Relaxed point defects in YZr4N6 (Cmcm)

Each is one defect in a periodic cell, named by the atoms that it adds and removes. Nearby atoms may have rearranged, and its site needn't be the most stable one. Unless it was free, the lattice is the bulk crystal's, which may come from another functional.

O in place of one N atom (N59OY10Zr40), relaxed in r2SCAN:
110
Lattice="-8.007 -5.357 0 0 -10.714 0 0 -21.428 16.3619" pbc="T T T"
N -6.407 -10.716 0.006
N -3.204 -10.716 0.006
N -4.803 -5.359 0.006
N -1.6 -5.359 0.006
N 0 -10.752 0.064
Zr -6.396 -14.659 0.798
Zr -4.803 -9.314 0.795
Zr -1.611 -9.302 0.798
Zr -3.204 -3.957 0.795
Zr 0 -3.954 0.794
N 0 -7.808 1.347
N -4.804 -13.168 1.354
N -1.594 -13.161 1.354
N -6.413 -7.804 1.354
N -3.203 -7.811 1.354
Zr 0 -11.813 2.191
Zr -6.406 -11.857 2.259
Zr -3.207 -11.863 2.261
Zr -4.8 -6.506 2.261
Zr -1.601 -6.5 2.259
N -6.421 -15.704 2.62
N -3.2 -15.69 2.623
N -4.807 -10.333 2.623
N -1.586 -10.347 2.62
N 0 -4.964 2.622
Y -6.394 -19.86 4.09
N -4.832 -18.149 4.09
Y -4.803 -14.475 4.09
Y -1.613 -14.503 4.09
N -6.4 -12.783 4.09
N -3.175 -12.792 4.09
O 0 -12.792 4.09
Y -3.204 -9.118 4.09
Y 0 -9.101 4.09
N -1.607 -7.426 4.09
N -4.807 -21.047 5.558
N -6.421 -15.704 5.561
N -3.2 -15.69 5.558
N 0 -15.678 5.559
N -1.586 -10.347 5.561
Zr -6.406 -22.571 5.922
Zr -4.8 -17.22 5.92
Zr -1.601 -17.214 5.922
Zr -3.207 -11.863 5.92
Zr 0 -11.813 5.99
N -6.413 -18.518 6.826
N -3.203 -18.525 6.827
N 0 -18.522 6.834
N -4.804 -13.168 6.827
N -1.594 -13.161 6.826
Zr -4.803 -20.028 7.386
Zr -1.611 -20.016 7.383
Zr -6.396 -14.659 7.383
Zr -3.204 -14.671 7.386
Zr 0 -14.668 7.387
N 0 -10.752 8.117
N -6.407 -21.43 8.175
N -3.204 -21.43 8.175
N -4.803 -16.073 8.175
N -1.6 -16.073 8.175
Zr -4.804 -22.826 8.973
Zr -1.608 -22.837 8.978
Zr -6.399 -17.48 8.978
Zr -3.203 -17.469 8.973
Zr 0 -17.473 8.969
N -6.41 -24.344 9.51
N -3.203 -24.337 9.516
N -4.804 -18.98 9.516
N -1.597 -18.987 9.51
N 0 -13.621 9.523
Zr -4.802 -25.638 10.439
Zr -6.408 -20.283 10.441
Zr -3.205 -20.281 10.439
Zr 0 -20.28 10.447
Zr -1.599 -14.926 10.441
N -6.411 -27.156 10.787
N -4.803 -21.806 10.791
N -1.596 -21.799 10.787
N 0 -16.45 10.792
N -3.204 -16.449 10.791
N -6.404 -30.067 12.271
Y -4.803 -28.376 12.271
N -4.805 -24.709 12.271
N -1.603 -24.71 12.271
Y -6.405 -23.014 12.271
Y -3.204 -23.019 12.271
Y 0 -23.024 12.271
N -3.202 -19.352 12.271
N 0 -19.354 12.271
Y -1.602 -17.657 12.271
N -6.411 -27.156 13.756
N -3.204 -27.163 13.752
N 0 -27.164 13.751
N -4.803 -21.806 13.752
N -1.596 -21.799 13.756
Zr -6.408 -30.997 14.102
Zr -3.205 -30.995 14.104
Zr -4.802 -25.638 14.104
Zr -1.599 -25.64 14.102
Zr 0 -20.28 14.096
N -4.804 -29.694 15.027
N -1.597 -29.701 15.033
N -6.41 -24.344 15.033
N -3.203 -24.337 15.027
N 0 -24.335 15.02
Zr -4.804 -33.54 15.57
Zr -6.399 -28.194 15.565
Zr -3.203 -28.183 15.57
Zr 0 -28.187 15.573
Zr -1.608 -22.837 15.565

Cu in place of one Y atom (CuN60Y9Zr40), relaxed in r2SCAN:
110
Lattice="-8.007 -5.357 0 0 -10.714 0 0 -21.428 16.3619" pbc="T T T"
Zr -6.412 -14.688 0.782
Zr -4.792 -9.343 0.772
Zr -1.595 -9.331 0.782
Zr -3.215 -3.986 0.772
Zr 0 -3.933 0.792
N 0 -7.782 1.231
N -4.814 -13.18 1.301
N -1.599 -13.178 1.333
N -6.408 -7.821 1.333
N -3.193 -7.823 1.301
Zr -6.414 -11.853 2.209
Zr -1.593 -6.496 2.209
Zr -3.229 -11.898 2.27
Zr 0 -11.753 2.337
Zr -4.778 -6.541 2.27
N -6.327 -15.779 2.532
N -1.68 -10.422 2.532
N -3.207 -15.727 2.585
N -4.8 -10.37 2.585
N 0 -4.992 2.595
Y -6.375 -19.855 4.09
N -4.776 -18.205 4.09
Y -4.966 -14.518 4.09
Y -1.632 -14.498 4.09
N -3.231 -12.848 4.09
N 0 -12.808 4.09
N -6.26 -12.691 4.09
Y -3.041 -9.161 4.09
Cu 0 -7.962 4.09
N -1.747 -7.334 4.09
N -4.8 -21.084 5.596
N -6.327 -15.779 5.649
N -3.207 -15.727 5.596
N 0 -15.706 5.586
N -1.68 -10.422 5.649
Zr 0 -11.753 5.844
Zr -4.778 -17.255 5.911
Zr -3.229 -11.898 5.911
Zr -6.414 -22.567 5.971
Zr -1.593 -17.21 5.971
N -6.408 -18.535 6.848
N -1.599 -13.178 6.848
N -3.193 -18.537 6.88
N -4.814 -13.18 6.88
N 0 -18.496 6.95
Zr -4.792 -20.057 7.409
Zr -1.595 -20.045 7.399
Zr -6.412 -14.688 7.399
Zr -3.215 -14.7 7.409
Zr 0 -14.647 7.389
N -6.403 -21.421 8.194
N -3.21 -21.43 8.226
N 0 -21.433 8.195
N -4.797 -16.073 8.226
N -1.604 -16.064 8.194
Zr -4.804 -22.842 8.989
Zr -1.606 -22.834 8.961
Zr -6.401 -17.477 8.961
Zr -3.203 -17.485 8.989
Zr 0 -17.484 8.986
N -3.201 -24.338 9.54
N -4.806 -18.981 9.54
N 0 -13.626 9.523
N -6.403 -24.337 9.563
N -1.604 -18.98 9.563
Zr -4.808 -25.662 10.448
Zr -6.406 -20.302 10.449
Zr -3.199 -20.305 10.448
Zr 0 -20.3 10.45
Zr -1.601 -14.945 10.449
N -6.406 -27.168 10.795
N -4.813 -21.803 10.806
N -1.601 -21.811 10.795
N -3.194 -16.446 10.806
N 0 -16.429 10.81
N -6.408 -30.072 12.271
Y -4.806 -28.403 12.271
N -4.798 -24.723 12.271
N -1.599 -24.715 12.271
Y -6.404 -23.05 12.271
Y -3.201 -23.046 12.271
Y 0 -23.037 12.271
N -3.209 -19.366 12.271
N 0 -19.366 12.271
Y -1.603 -17.693 12.271
N -6.406 -27.168 13.747
N -3.194 -27.16 13.737
N 0 -27.143 13.733
N -4.813 -21.803 13.737
N -1.601 -21.811 13.747
Zr -6.406 -31.016 14.094
Zr -3.199 -31.019 14.095
Zr -4.808 -25.662 14.095
Zr -1.601 -25.659 14.094
Zr 0 -20.3 14.093
N -4.806 -29.695 15.003
N -1.604 -29.694 14.98
N -6.403 -24.337 14.98
N -3.201 -24.338 15.003
N 0 -24.34 15.02
Zr -4.804 -33.556 15.554
Zr -6.401 -28.191 15.582
Zr -3.203 -28.199 15.554
Zr 0 -28.198 15.557
Zr -1.606 -22.834 15.582
N -6.403 -32.135 16.349
N -3.21 -32.144 16.317
N -4.797 -26.787 16.317
N -1.604 -26.778 16.349
N 0 -21.433 16.348

Cu in place of one Zr atom (CuN60Y10Zr39), relaxed in r2SCAN:
110
Lattice="-8.007 -5.357 0 0 -10.714 0 0 -21.428 16.3619" pbc="T T T"
N -6.404 -10.709 0.001
N 0 -10.708 -0.001
N -1.603 -5.352 0.001
Zr -6.407 -14.669 0.794
Zr -4.805 -9.313 0.784
Zr -1.6 -9.312 0.794
Zr -3.202 -3.956 0.784
Zr 0 -3.949 0.793
N -4.804 -13.163 1.341
N -1.599 -13.156 1.338
N -6.408 -7.799 1.338
N -3.203 -7.806 1.341
N 0 -7.8 1.336
Zr -3.202 -11.852 2.271
Zr -6.405 -11.842 2.265
Zr 0 -11.837 2.284
Zr -4.805 -6.495 2.271
Zr -1.602 -6.485 2.265
N -6.405 -15.696 2.612
N -3.205 -15.695 2.602
N -4.802 -10.338 2.602
N -1.602 -10.339 2.612
N 0 -4.976 2.61
Y -6.4 -19.822 4.12
N -4.806 -18.135 4.09
Y -1.607 -14.465 4.12
Y -4.806 -14.45 4.082
N -6.383 -12.758 4.081
N -3.201 -12.778 4.09
N 0 -12.788 4.097
Y -3.201 -9.093 4.082
N -1.624 -7.401 4.081
Y 0 -9.054 4.174
N -4.775 -21.03 5.547
N -3.232 -15.673 5.547
N -6.401 -15.725 5.574
N 0 -15.692 5.58
N -1.606 -10.368 5.574
Zr -6.434 -22.566 5.949
Zr -4.791 -17.164 5.925
Zr -1.573 -17.209 5.949
Zr 0 -11.853 5.93
Zr -3.216 -11.807 5.925
N 0 -18.626 6.59
N -6.399 -18.524 6.845
N -3.178 -18.499 6.837
N -1.608 -13.167 6.845
N -4.829 -13.142 6.837
Zr -4.77 -20.002 7.383
Zr -1.553 -19.987 7.4
Zr 0 -14.736 7.447
Zr -6.454 -14.63 7.4
Zr -3.237 -14.645 7.383
N -6.332 -21.336 8.129
N -1.675 -15.979 8.129
N -3.232 -21.451 8.172
N -4.775 -16.094 8.172
N 0 -10.725 8.187
Zr -4.908 -22.829 8.946
Zr -3.099 -17.472 8.946
Zr -1.627 -22.838 8.951
Zr -6.38 -17.481 8.951
N -6.347 -24.406 9.503
N -3.238 -24.309 9.52
N -4.769 -18.952 9.52
N -1.66 -19.049 9.503
Cu 0 -17.736 9.503
N 0 -13.631 9.515
Zr -4.786 -25.667 10.425
Zr -6.448 -20.362 10.42
Zr -3.221 -20.31 10.425
Zr 0 -20.29 10.41
Zr -1.559 -15.005 10.42
N -6.401 -27.157 10.777
N -4.836 -21.808 10.783
N -1.606 -21.8 10.777
N -3.171 -16.451 10.783
N 0 -16.365 10.93
Y -4.801 -28.411 12.241
Y -3.206 -23.054 12.241
Y 0 -23.045 12.25
N -6.403 -30.067 12.259
N -4.797 -24.727 12.267
N -1.604 -24.71 12.259
Y -6.413 -23.037 12.279
N -3.21 -19.37 12.267
N 0 -19.372 12.264
Y -1.594 -17.68 12.279
N -6.406 -27.153 13.747
N -3.202 -27.154 13.748
N -4.805 -21.797 13.748
N -1.601 -21.796 13.747
N 0 -27.144 13.771
Zr -6.408 -30.994 14.077
Zr -3.204 -31.007 14.085
Zr -4.803 -25.65 14.085
Zr -1.599 -25.637 14.077
Zr 0 -20.292 14.088
N -4.803 -29.685 15.014
N -1.601 -29.685 15.011
N -6.406 -24.328 15.011
N -3.204 -24.328 15.014
N 0 -24.324 15.013
Zr -4.805 -33.537 15.566
Zr -6.405 -28.179 15.569
Zr -3.202 -28.18 15.566
Zr 0 -28.177 15.577
Zr -1.602 -22.822 15.569
N -3.202 -32.137 16.357
N -4.805 -26.78 16.357

Cu in place of one N atom (CuN59Y10Zr40), relaxed in r2SCAN:
110
Lattice="-8.007 -5.357 0 0 -10.714 0 0 -21.428 16.3619" pbc="T T T"
N -6.417 -10.727 0.002
N -0.006 -10.745 0.034
N -4.806 -5.376 0.002
Zr -6.401 -14.656 0.781
Zr -4.82 -9.327 0.777
Zr -1.641 -9.281 0.769
Zr -3.205 -3.956 0.781
Zr -0.002 -3.967 0.787
N -1.609 -13.173 1.348
N -6.42 -7.808 1.263
N -3.213 -7.821 1.344
N -0.007 -7.815 1.336
N -4.81 -13.175 1.351
Zr -0.079 -11.776 1.985
Zr -4.77 -6.499 2.172
Zr -6.418 -11.875 2.258
Zr -3.226 -11.861 2.265
Zr -1.597 -6.511 2.255
N -6.398 -15.698 2.611
N -3.207 -15.702 2.62
N -4.815 -10.337 2.623
N -1.619 -10.346 2.587
N -0.008 -4.976 2.623
Y -6.394 -19.918 4.091
N -4.886 -18.12 4.091
Cu -6.658 -17.039 4.091
Y -4.797 -14.468 4.091
Y -1.64 -14.548 4.091
N -6.416 -12.804 4.091
N -3.156 -12.811 4.091
Y -3.24 -9.104 4.091
Y -0.043 -9.133 4.091
N -1.627 -7.438 4.091
N -4.815 -21.051 5.56
N -6.399 -15.698 5.571
N -3.207 -15.702 5.563
N -0.008 -15.69 5.56
N -1.619 -10.346 5.595
Zr -6.418 -22.589 5.924
Zr -1.597 -17.225 5.927
Zr -3.226 -11.861 5.918
Zr -4.77 -17.214 6.01
Zr -0.079 -11.776 6.198
N -3.213 -18.534 6.839
N -0.007 -18.529 6.847
N -4.81 -13.175 6.831
N -1.608 -13.173 6.835
N -6.42 -18.523 6.919
Zr -4.82 -20.041 7.405
Zr -1.641 -19.995 7.413
Zr -6.401 -14.656 7.401
Zr -3.205 -14.67 7.401
Zr -0.002 -14.681 7.395
N -0.006 -10.745 8.149
N -6.418 -21.441 8.18
N -3.218 -21.434 8.203
N -4.806 -16.089 8.181
N -1.607 -16.082 8.185
Zr -1.634 -22.856 9.016
Zr -4.812 -22.834 8.977
Zr -6.398 -17.513 9.004
Zr -3.207 -17.476 8.997
Zr -0.008 -17.483 8.975
N -6.415 -24.358 9.508
N -3.212 -24.35 9.527
N -4.807 -18.99 9.545
N -1.606 -18.995 9.523
N -0.017 -13.631 9.551
Zr -4.81 -25.654 10.444
Zr -3.22 -20.294 10.445
Zr -0.004 -20.299 10.449
Zr -1.602 -14.94 10.449
Zr -6.418 -20.3 10.452
N -6.418 -27.159 10.807
N -4.814 -21.822 10.799
N -1.604 -21.807 10.803
N -3.215 -16.459 10.803
N -0.008 -16.467 10.798
N -6.413 -30.079 12.272
Y -4.811 -28.393 12.273
N -4.815 -24.719 12.272
N -1.616 -24.721 12.272
Y -6.413 -23.028 12.272
Y -3.217 -23.034 12.272
Y -0.008 -23.042 12.273
N -3.207 -19.362 12.272
N -0.005 -19.365 12.272
Y -1.607 -17.677 12.272
N -6.418 -27.159 13.738
N -3.215 -27.173 13.742
N -0.008 -27.18 13.747
N -4.814 -21.823 13.745
N -1.604 -21.807 13.742
Zr -6.418 -31.014 14.093
Zr -3.22 -31.008 14.1
Zr -4.81 -25.654 14.101
Zr -1.602 -25.654 14.096
Zr -0.004 -20.299 14.095
N -4.807 -29.704 14.999
N -1.605 -29.709 15.022
N -6.415 -24.358 15.037
N -3.212 -24.35 15.017
N -0.017 -24.345 14.994
Zr -6.398 -28.227 15.541
Zr -3.207 -28.19 15.547
Zr -1.634 -22.856 15.529
Zr -4.812 -33.548 15.568
Zr -0.008 -28.197 15.569
N -3.218 -32.148 16.341
N -1.606 -26.796 16.36

Os in place of one Y atom (N60OsY9Zr40), relaxed in r2SCAN:
110
Lattice="-8.007 -5.357 0 0 -10.714 0 0 -21.428 16.3619" pbc="T T T"
N -3.19 -10.694 -0.001
N -4.817 -5.337 -0.001
Zr -6.434 -14.675 0.788
Zr -4.79 -9.31 0.787
Zr -1.573 -9.318 0.788
Zr -3.217 -3.953 0.787
Zr 0 -3.946 0.779
N 0 -7.771 1.229
N -4.808 -13.161 1.329
N -1.623 -13.169 1.32
N -6.384 -7.812 1.32
N -3.199 -7.804 1.329
Zr -6.421 -11.853 2.238
Zr -1.586 -6.496 2.238
Zr -3.2 -11.834 2.295
Zr -4.807 -6.477 2.295
Zr 0 -11.901 2.427
N -3.225 -15.71 2.575
N -4.782 -10.353 2.575
N 0 -5.015 2.561
N -6.392 -15.686 2.658
N -1.615 -10.329 2.658
Y -6.341 -19.937 4.09
N -4.824 -18.165 4.09
Y -1.666 -14.58 4.09
Y -4.99 -14.391 4.09
N 0 -13.118 4.09
N -3.183 -12.808 4.09
N -6.328 -12.591 4.09
Os 0 -10.009 4.09
Y -3.017 -9.034 4.09
N -1.679 -7.234 4.09
N -6.392 -15.686 5.523
N -1.615 -10.329 5.523
N -4.782 -21.067 5.606
N -3.225 -15.71 5.606
N 0 -15.729 5.62
Zr 0 -11.901 5.754
Zr -6.421 -22.567 5.943
Zr -4.807 -17.191 5.886
Zr -1.586 -17.21 5.943
Zr -3.2 -11.834 5.886
N -6.384 -18.526 6.861
N -3.199 -18.518 6.852
N -4.808 -13.161 6.852
N -1.623 -13.169 6.861
N 0 -18.485 6.952
Zr -4.79 -20.024 7.394
Zr -1.573 -20.032 7.393
Zr -6.434 -14.675 7.393
Zr -3.217 -14.667 7.394
Zr 0 -14.66 7.402
N -6.402 -21.389 8.215
N -3.19 -21.408 8.182
N 0 -21.404 8.191
N -4.817 -16.051 8.182
N -1.605 -16.032 8.215
Zr -1.599 -22.815 8.947
Zr -6.408 -17.458 8.947
Zr -4.807 -22.822 8.973
Zr -3.2 -17.465 8.973
Zr 0 -17.463 8.981
N -6.399 -24.321 9.54
N -3.207 -24.316 9.543
N -4.8 -18.959 9.543
N -1.608 -18.964 9.54
N 0 -13.605 9.534
Zr -4.809 -25.636 10.445
Zr -6.405 -20.278 10.44
Zr -3.198 -20.279 10.445
Zr 0 -20.283 10.449
Zr -1.602 -14.921 10.44
N -6.407 -27.142 10.79
N -4.8 -21.782 10.794
N -1.6 -21.785 10.79
N -3.207 -16.425 10.794
N 0 -16.412 10.814
N -6.404 -30.053 12.271
Y -4.807 -28.384 12.271
N -4.807 -24.7 12.271
N -1.603 -24.696 12.271
Y -6.406 -23.018 12.271
Y -3.2 -23.027 12.271
Y 0 -23.027 12.271
N -3.2 -19.343 12.271
N 0 -19.338 12.271
Y -1.601 -17.661 12.271
N -3.207 -27.139 13.749
N 0 -27.126 13.729
N -4.8 -21.782 13.749
N -6.407 -27.142 13.753
N -1.6 -21.785 13.753
Zr -6.405 -30.992 14.103
Zr -3.198 -30.993 14.098
Zr -4.809 -25.636 14.098
Zr -1.602 -25.635 14.103
Zr 0 -20.283 14.094
N -4.8 -29.673 15
N -1.608 -29.678 15.002
N -6.399 -24.321 15.002
N -3.207 -24.316 15
N 0 -24.319 15.009
Zr -4.807 -33.536 15.57
Zr -6.408 -28.172 15.596
Zr -3.2 -28.179 15.57
Zr 0 -28.177 15.562
Zr -1.599 -22.815 15.596
N -6.402 -32.103 16.327
N -1.605 -26.746 16.327
N 0 -32.118 16.352

Os in place of one Zr atom (N60OsY10Zr39), relaxed in r2SCAN:
110
Lattice="-8.007 -5.357 0 0 -10.714 0 0 -21.428 16.3619" pbc="T T T"
N -6.405 -10.714 0.001
N 0 -10.734 0.035
N -1.602 -5.357 0.001
Zr -6.413 -14.679 0.788
Zr -4.806 -9.312 0.794
Zr -1.594 -9.322 0.788
Zr -3.201 -3.955 0.794
Zr 0 -3.963 0.791
N -4.805 -13.164 1.338
N -3.202 -7.807 1.338
N 0 -7.809 1.335
N -1.604 -13.169 1.351
N -6.403 -7.812 1.351
Zr -6.407 -11.858 2.274
Zr -3.204 -11.856 2.27
Zr 0 -11.857 2.267
Zr -4.803 -6.499 2.27
Zr -1.6 -6.501 2.274
N -6.403 -15.697 2.61
N -3.202 -15.702 2.614
N -4.805 -10.345 2.614
N -1.604 -10.34 2.61
N 0 -4.991 2.619
Y -6.404 -19.826 4.113
N -4.804 -18.142 4.094
Y -4.809 -14.47 4.113
Y -1.603 -14.469 4.113
N -6.409 -12.784 4.104
N -3.203 -12.785 4.094
N 0 -12.786 4.101
Y -3.198 -9.113 4.113
Y 0 -9.12 4.117
N -1.598 -7.427 4.104
N -4.805 -21.061 5.584
N -6.393 -15.687 5.577
N -3.202 -15.704 5.584
N 0 -15.712 5.588
N -1.614 -10.33 5.577
Zr -4.815 -17.205 5.925
Zr -3.192 -11.848 5.925
Zr 0 -11.848 5.937
Zr -6.396 -22.574 5.951
Zr -1.611 -17.217 5.951
N -6.398 -18.546 6.821
N -3.206 -18.518 6.843
N -4.801 -13.161 6.843
N -1.609 -13.189 6.821
N 0 -18.526 6.869
Zr -4.8 -20.005 7.405
Zr 0 -14.682 7.402
Zr -3.207 -14.648 7.405
Zr -1.573 -20.037 7.46
Zr -6.434 -14.68 7.46
N 0 -10.784 8.084
N -6.408 -21.446 8.206
N -3.195 -21.433 8.207
N -4.812 -16.076 8.207
N -1.599 -16.089 8.206
Zr -4.778 -22.822 8.983
Zr -1.562 -22.798 8.971
Zr 0 -17.556 9.044
Zr -3.229 -17.465 8.983
Zr -6.445 -17.441 8.971
N -3.206 -24.331 9.521
N -4.801 -18.974 9.521
N 0 -13.617 9.533
N -6.363 -24.287 9.56
N -1.644 -18.93 9.56
Os 0 -20.36 10.108
Zr -6.387 -20.289 10.442
Zr -1.62 -14.933 10.442
Zr -4.898 -25.661 10.47
Zr -3.109 -20.304 10.47
N -6.403 -27.159 10.803
N -4.784 -21.773 10.799
N -1.604 -21.802 10.803
N -3.223 -16.416 10.799
N 0 -16.441 10.805
N 0 -19.46 12.119
Y -6.416 -23.066 12.247
Y 0 -22.931 12.195
Y -1.591 -17.709 12.247
N -6.417 -30.045 12.263
Y -4.81 -28.386 12.289
N -4.796 -24.704 12.283
N -1.59 -24.688 12.263
Y -3.197 -23.029 12.289
N -3.211 -19.347 12.283
N 0 -27.16 13.736
N -3.2 -27.149 13.749
N -4.807 -21.792 13.749
N -6.4 -27.149 13.752
N -1.607 -21.792 13.752
Zr 0 -20.245 13.977
Zr -6.411 -30.994 14.077
Zr -3.204 -30.997 14.102
Zr -4.803 -25.64 14.102
Zr -1.596 -25.637 14.077
N -4.807 -29.683 15.013
N -1.592 -29.677 14.982
N -6.415 -24.32 14.982
N -3.2 -24.326 15.013
N 0 -24.34 15.035
Zr -4.807 -33.533 15.566
Zr -6.417 -28.175 15.564
Zr -3.2 -28.176 15.566
Zr 0 -28.184 15.559
Zr -1.59 -22.818 15.564
N -3.201 -32.135 16.355
N -4.806 -26.778 16.355

Os in place of one N atom (N59OsY10Zr40), relaxed in r2SCAN:
110
Lattice="-8.007 -5.357 0 0 -10.714 0 0 -21.428 16.3619" pbc="T T T"
Zr -6.41 -14.671 0.752
Zr -4.824 -9.322 0.762
Zr -1.628 -9.298 0.758
Zr -3.209 -3.958 0.778
Zr -0.004 -3.971 0.766
N -6.404 -7.84 1.164
N -4.802 -13.16 1.329
N -1.602 -13.184 1.349
N -3.201 -7.83 1.312
N -0.03 -7.794 1.312
Zr -0.043 -11.777 2.016
Zr -6.415 -11.888 2.236
Zr -4.81 -6.473 2.15
Zr -3.214 -11.849 2.264
Zr -1.61 -6.504 2.25
N -3.199 -15.694 2.607
N -6.451 -15.609 2.578
N -4.817 -10.376 2.597
N -1.655 -10.333 2.567
N -0.018 -4.986 2.604
Y -6.395 -20.006 4.091
N -4.899 -18.287 4.091
Os -6.51 -17.004 4.091
Y -1.631 -14.526 4.091
Y -4.802 -14.447 4.091
N -6.428 -12.775 4.091
N -3.14 -12.809 4.091
Y -3.258 -9.09 4.091
Y -0.082 -9.109 4.091
N -1.648 -7.413 4.091
N -4.817 -21.09 5.585
N -3.199 -15.694 5.576
N -0.018 -15.7 5.578
N -6.451 -15.609 5.605
N -1.655 -10.333 5.615
Zr -6.415 -22.602 5.947
Zr -1.61 -17.218 5.932
Zr -3.213 -11.849 5.918
Zr -4.81 -17.187 6.032
Zr -0.042 -11.777 6.166
N -1.602 -13.184 6.834
N -3.201 -18.544 6.871
N -0.03 -18.508 6.87
N -4.802 -13.16 6.853
N -6.404 -18.554 7.018
Zr -4.824 -20.036 7.421
Zr -1.628 -20.012 7.424
Zr -6.41 -14.671 7.43
Zr -3.209 -14.672 7.405
Zr -0.003 -14.685 7.417
N -6.414 -21.444 8.193
N -3.215 -21.434 8.217
N -0.013 -21.435 8.209
N -4.798 -16.081 8.21
N -1.612 -16.075 8.202
Zr -4.811 -22.841 8.983
Zr -1.627 -22.845 9.014
Zr -6.408 -17.508 8.992
Zr -3.21 -17.478 8.984
Zr -0.009 -17.487 8.984
N -6.414 -24.343 9.545
N -3.208 -24.343 9.534
N -4.799 -18.989 9.572
N -1.608 -18.984 9.554
N -0.018 -13.631 9.567
Zr -8.005 -25.665 10.452
Zr -4.812 -25.669 10.452
Zr -6.415 -20.309 10.46
Zr -3.214 -20.3 10.451
Zr -1.607 -14.951 10.455
N -6.407 -27.156 10.823
N -4.813 -21.815 10.805
N -1.603 -21.811 10.808
N -3.207 -16.454 10.809
N -0.008 -16.454 10.805
N -6.413 -30.082 12.272
Y -4.807 -28.406 12.272
N -4.806 -24.722 12.272
N -1.617 -24.723 12.272
Y -6.411 -23.051 12.272
Y -0.004 -23.051 12.272
Y -3.213 -23.045 12.272
N -3.203 -19.37 12.272
N -0.002 -19.368 12.272
Y -1.607 -17.695 12.272
N -6.408 -27.156 13.722
N -3.207 -27.168 13.735
N -0.008 -27.168 13.74
N -4.813 -21.815 13.74
N -1.603 -21.811 13.737
Zr -6.415 -31.023 14.084
Zr -3.214 -31.014 14.094
Zr -8.005 -25.665 14.092
Zr -4.812 -25.669 14.093
Zr -1.608 -25.665 14.09
N -4.799 -29.703 14.973
N -1.609 -29.698 14.991
N -6.414 -24.343 15
N -3.208 -24.343 15.01
N -0.018 -24.345 14.978
Zr -1.627 -22.845 15.531
Zr -4.812 -33.555 15.562
Zr -6.408 -28.222 15.553
Zr -3.21 -28.192 15.56
Zr -0.009 -28.201 15.56
N -3.215 -32.148 16.327
N -4.798 -26.795 16.335
N -1.612 -26.789 16.342
N -0.013 -21.435 16.336
N -6.415 -32.158 16.352

Bi in place of one Y atom (BiN60Y9Zr40), relaxed in r2SCAN:
110
Lattice="-8.007 -5.357 0 0 -10.714 0 0 -21.428 16.3619" pbc="T T T"
N -6.403 -10.716 0.002
N -1.599 -5.359 0.002
Zr -6.394 -14.672 0.771
Zr -8.005 -9.304 0.787
Zr -4.8 -9.316 0.779
Zr -1.609 -9.315 0.771
Zr -3.202 -3.959 0.779
N -4.805 -13.162 1.327
N -1.592 -13.162 1.342
N -8.005 -13.15 1.31
N -6.41 -7.805 1.342
N -3.198 -7.805 1.327
Zr -6.399 -11.837 2.231
Zr -1.604 -6.48 2.23
Zr -8.005 -17.2 2.264
Zr -3.212 -11.874 2.257
Zr -4.791 -6.517 2.257
N -6.355 -15.726 2.567
N -3.2 -15.697 2.606
N -1.648 -10.369 2.567
N -8.005 -10.337 2.607
N -4.802 -10.34 2.606
Y -6.407 -19.834 4.091
N -4.793 -18.161 4.091
N -8.005 -18.136 4.091
Y -4.799 -14.491 4.091
Y -1.596 -14.477 4.091
Bi -8.005 -14.388 4.092
N -3.21 -12.804 4.091
N -6.363 -12.742 4.091
Y -3.203 -9.135 4.091
N -1.639 -7.385 4.091
N -8.005 -21.051 5.576
N -4.802 -21.054 5.577
N -6.355 -15.726 5.616
N -3.2 -15.697 5.577
N -1.648 -10.369 5.616
Zr -8.005 -17.2 5.918
Zr -4.791 -17.231 5.926
Zr -3.212 -11.874 5.926
Zr -6.399 -22.551 5.952
Zr -1.604 -17.194 5.952
N -6.41 -18.519 6.841
N -1.592 -13.162 6.841
N -8.005 -23.864 6.872
N -3.198 -18.519 6.855
N -4.805 -13.162 6.855
Zr -8.005 -20.018 7.396
Zr -4.8 -20.029 7.404
Zr -1.608 -20.029 7.412
Zr -6.394 -14.672 7.412
Zr -3.202 -14.673 7.404
N -8.005 -26.786 8.193
N -6.403 -21.43 8.181
N -3.204 -21.424 8.205
N -4.799 -16.067 8.205
N -1.599 -16.073 8.181
Zr -8.005 -22.83 8.98
Zr -4.798 -22.827 8.983
Zr -1.6 -22.826 8.979
Zr -6.403 -17.469 8.979
Zr -3.205 -17.47 8.983
N -6.403 -24.334 9.535
N -3.199 -24.335 9.529
N -8.005 -18.978 9.526
N -4.803 -18.978 9.529
N -1.599 -18.977 9.536
Zr -8.005 -25.645 10.448
Zr -4.801 -25.644 10.447
Zr -6.404 -20.285 10.448
Zr -3.201 -20.287 10.447
Zr -1.598 -14.928 10.448
N -6.404 -27.159 10.799
N -8.005 -21.795 10.798
N -4.806 -21.799 10.801
N -1.599 -21.802 10.799
N -3.197 -16.442 10.801
N -6.404 -30.066 12.272
Y -8.005 -28.381 12.272
Y -4.802 -28.382 12.272
N -8.005 -24.71 12.272
N -4.8 -24.709 12.272
N -1.599 -24.709 12.272
Y -6.403 -23.027 12.272
Y -3.2 -23.025 12.272
N -3.203 -19.351 12.272
Y -1.599 -17.67 12.272
N -8.005 -32.509 13.746
N -6.404 -27.159 13.746
N -3.197 -27.156 13.744
N -4.806 -21.799 13.744
N -1.599 -21.802 13.746
Zr -6.404 -30.999 14.097
Zr -3.201 -31.001 14.097
Zr -8.005 -25.645 14.096
Zr -4.801 -25.644 14.097
Zr -1.598 -25.642 14.097
N -8.005 -29.692 15.019
N -4.803 -29.692 15.016
N -1.599 -29.691 15.009
N -6.403 -24.334 15.009
N -3.199 -24.335 15.016
Zr -8.005 -33.544 15.565
Zr -4.798 -33.54 15.561
Zr -6.403 -28.183 15.566
Zr -3.205 -28.183 15.561
Zr -1.6 -22.826 15.566
N -3.204 -32.138 16.34
N -4.799 -26.781 16.34
N -8.005 -26.786 16.352
